Relaxed surfaces of Rb3NdSb2O6 (P-3m1)

Miller indices refer to the conventional cell with roughly a = 6.3 Å, c = 7.6 Å. A slab's termination, or an adsorbate's site, needn't be the most stable one. Unless it was free, the lattice is the bulk crystal's, which may come from another functional.

A (0001) slab with H2O added as an adsorbate (2 H, 2 Nd, 13 O, 6 Rb and 4 Sb atoms), relaxed in r2SCAN with the first 3 atoms held:
27
Lattice="6.2385 0 0 0 10.8054 0 0 0 23.4056" pbc="T T F"
Rb 0 0.022 6.882
Sb 3.117 1.865 8.104
Sb 6.236 7.163 8.153
O 1.634 0.927 8.94
O 6.231 8.978 8.866
O 4.622 0.964 8.951
O 3.093 3.445 9.193
O 4.802 6.442 9.223
O 1.437 6.451 9.219
Rb 3.118 8.978 9.227
Rb 0.004 3.635 9.345
Nd 3.115 5.419 10.415
Nd 0.011 10.769 10.484
Rb 3.167 1.765 11.623
Rb 6.237 7.212 11.664
O 1.677 9.715 11.681
O 4.553 9.731 11.653
O 0.056 1.883 11.885
O 4.737 4.395 11.888
O 1.46 4.464 11.925
O 3.136 7.19 12.068
Sb 3.133 9.009 12.746
Sb 6.226 3.587 12.829
H 0.985 1.116 13.379
Rb 3.105 5.232 14.029
O 1.624 1.145 14.125
H 1.829 0.223 14.306

A (0001) slab with H2O added as an adsorbate (2 H, 2 Nd, 13 O, 6 Rb and 4 Sb atoms), relaxed in r2SCAN with the first 3 atoms held:
27
Lattice="6.2385 0 0 0 10.8054 0 0 0 23.4056" pbc="T T F"
Rb 0 0.022 6.882
Sb 3.117 1.865 8.104
Sb 6.236 7.163 8.153
O 6.204 8.985 8.816
O 1.643 0.912 8.927
O 4.612 0.936 8.912
O 3.107 3.439 9.226
O 1.469 6.492 9.226
Rb 3.127 8.984 9.19
Rb 0 3.642 9.296
O 4.819 6.436 9.262
Nd 3.119 5.417 10.466
Nd 6.224 10.759 10.457
Rb 3.1 1.748 11.562
O 1.655 9.639 11.595
O 4.516 9.777 11.638
O 0.009 1.927 11.659
Rb 0.06 7.198 11.676
O 1.386 4.481 11.891
O 4.641 4.345 11.978
O 3.258 7.198 12.297
Sb 6.192 3.5 12.772
Sb 3.094 9.109 12.759
H 4.369 6.989 13.521
Rb 2.896 4.995 14.169
O 4.991 6.84 14.308
H 5 7.681 14.774

A (0001) slab with H2O added as an adsorbate (2 H, 2 Nd, 13 O, 6 Rb and 4 Sb atoms), relaxed in r2SCAN with the first 3 atoms held:
27
Lattice="6.2385 0 0 0 10.8054 0 0 0 23.4056" pbc="T T F"
Rb 0 0.022 6.882
Sb 3.117 1.865 8.104
Sb 6.236 7.163 8.153
O 1.635 0.918 8.922
O 4.606 0.924 8.92
O 0.002 8.973 8.866
O 3.115 3.424 9.234
O 1.435 6.438 9.222
O 4.8 6.442 9.23
Rb 3.117 8.974 9.226
Rb 6.237 3.654 9.307
Nd 3.117 5.421 10.439
Nd 6.235 10.789 10.468
Rb 3.115 1.771 11.6
O 6.236 1.968 11.672
Rb 6.234 7.211 11.678
O 1.676 9.778 11.692
O 4.552 9.77 11.671
O 1.478 4.467 11.965
O 4.749 4.466 11.971
O 3.111 7.235 12.05
Sb 3.119 9.047 12.733
Sb 6.236 3.533 12.799
Rb 3.117 5.336 14.084
H 3.325 8.255 15.274
O 3.412 7.552 15.945
H 3.632 8.014 16.758

A (0001) slab with H2O added as an adsorbate (2 H, 2 Nd, 13 O, 6 Rb and 4 Sb atoms), relaxed in r2SCAN with the first 3 atoms held:
27
Lattice="6.2385 0 0 0 10.8054 0 0 0 23.4056" pbc="T T F"
Rb 0 0.022 6.882
Sb 3.117 1.865 8.104
Sb 6.236 7.163 8.153
O 1.65 0.89 8.915
O 4.599 0.914 8.925
O 6.198 8.965 8.909
O 3.089 3.408 9.243
O 1.429 6.434 9.217
O 4.787 6.403 9.187
Rb 6.214 3.688 9.32
Rb 3.143 8.937 9.437
Nd 0.055 0.021 10.408
Nd 3.092 5.418 10.453
Rb 3.107 1.764 11.66
O 6.206 1.956 11.669
Rb 6.124 7.172 11.697
O 1.571 9.766 11.799
O 1.434 4.449 11.921
O 4.577 9.915 11.859
O 4.7 4.445 11.978
O 3.102 7.288 11.991
H 5.109 10.036 12.656
Sb 6.204 3.532 12.794
Sb 2.765 8.879 13.031
Rb 2.947 5.42 14.085
O 1.261 7.714 14.075
H 0.947 8.247 14.811

A (0001) slab with H2O added as an adsorbate (2 H, 2 Nd, 13 O, 6 Rb and 4 Sb atoms), relaxed in r2SCAN with the first 3 atoms held:
27
Lattice="6.2385 0 0 0 10.8054 0 0 0 23.4056" pbc="T T F"
Rb 0 0.022 6.882
Sb 3.117 1.865 8.104
Sb 6.236 7.163 8.153
O 4.562 0.877 8.949
O 1.589 0.957 8.882
O 6.231 8.96 8.914
O 3.13 3.414 9.244
O 1.438 6.408 9.194
O 4.802 6.413 9.201
Rb 0.005 3.661 9.299
Rb 3.133 8.959 9.255
Nd 3.123 5.421 10.427
Nd 0.008 0.004 10.472
Rb 3.134 1.798 11.634
O 1.797 9.903 11.597
O 0.008 2.006 11.652
Rb 0.015 7.176 11.664
O 3.12 7.304 11.942
O 4.692 9.793 11.927
O 1.504 4.497 11.998
O 4.767 4.509 11.986
Sb 0.01 3.555 12.806
Sb 3.083 9.062 12.765
H 5.709 9.377 13.359
Rb 3.148 5.513 14.037
O 6.09 8.876 14.124
H 0.645 9.365 14.359

A (0001) slab with NH3 added as an adsorbate (3 H, 1 N, 2 Nd, 12 O, 6 Rb and 4 Sb atoms), relaxed in r2SCAN with the first 3 atoms held:
28
Lattice="6.2385 0 0 0 10.8054 0 0 0 23.4056" pbc="T T F"
Rb 0 0.022 6.882
Sb 3.117 1.865 8.104
Sb 6.236 7.163 8.153
O 1.63 0.92 8.916
O 4.602 0.92 8.923
O 0.004 8.97 8.878
O 3.116 3.422 9.238
O 1.419 6.42 9.232
O 4.786 6.448 9.21
Rb 3.118 8.971 9.249
Rb 6.234 3.653 9.301
Nd 3.12 5.422 10.435
Nd 6.235 10.795 10.474
Rb 3.122 1.778 11.608
O 0.024 1.984 11.665
Rb 6.233 7.215 11.667
O 1.679 9.793 11.693
O 4.561 9.789 11.711
O 4.804 4.499 11.94
O 1.535 4.469 12.014
O 3.116 7.259 12.02
Sb 3.109 9.056 12.749
Sb 0.022 3.545 12.799
Rb 3.272 5.429 14.06
H 0.057 7.84 15.12
H 4.771 8.361 15.137
N 5.363 7.587 15.431
H 5.396 7.633 16.443

A (0001) slab with NH3 added as an adsorbate (3 H, 1 N, 2 Nd, 12 O, 6 Rb and 4 Sb atoms), relaxed in r2SCAN with the first 3 atoms held:
28
Lattice="6.2385 0 0 0 10.8054 0 0 0 23.4056" pbc="T T F"
Rb 0 0.022 6.882
Sb 3.117 1.865 8.104
Sb 6.236 7.163 8.153
O 1.626 0.922 8.912
O 4.596 0.913 8.925
O 6.234 8.964 8.898
O 3.116 3.417 9.242
O 1.435 6.418 9.204
O 4.801 6.42 9.208
Rb 0 3.657 9.304
Rb 3.121 8.97 9.27
Nd 3.118 5.422 10.424
Nd 6.238 10.8 10.473
Rb 3.119 1.779 11.618
O 0.005 1.995 11.663
Rb 0.001 7.201 11.683
O 1.689 9.828 11.71
O 4.588 9.815 11.769
O 1.491 4.493 11.993
O 4.752 4.492 11.986
O 3.119 7.28 11.968
Sb 0.001 3.549 12.806
Sb 3.111 9.051 12.76
H 6.037 9.406 13.647
Rb 3.127 5.477 14.023
N 6.188 8.818 14.469
H 0.839 9.116 14.855
H 5.474 9.092 15.134

A (0001) slab (2 Nd, 12 O, 6 Rb and 4 Sb atoms), relaxed in r2SCAN with the first 3 atoms held:
24
Lattice="6.2385 0 0 0 10.8054 0 0 0 23.4056" pbc="T T F"
Rb 0 0.022 6.882
Sb 3.117 1.865 8.104
Sb 6.236 7.163 8.153
O 1.635 0.914 8.919
O 4.608 0.928 8.92
O 6.234 8.968 8.88
O 3.107 3.421 9.24
O 1.435 6.432 9.216
O 4.804 6.428 9.222
Rb 3.117 8.978 9.249
Rb 6.238 3.648 9.305
Nd 3.117 5.423 10.429
Nd 6.236 10.788 10.48
Rb 3.117 1.759 11.605
O 0.005 1.985 11.668
Rb 6.237 7.233 11.659
O 1.681 9.781 11.692
O 4.55 9.782 11.686
O 1.481 4.49 11.99
O 4.747 4.481 11.988
O 3.119 7.243 12.025
Sb 6.236 3.541 12.805
Sb 3.118 9.048 12.755
Rb 3.117 5.388 14.025
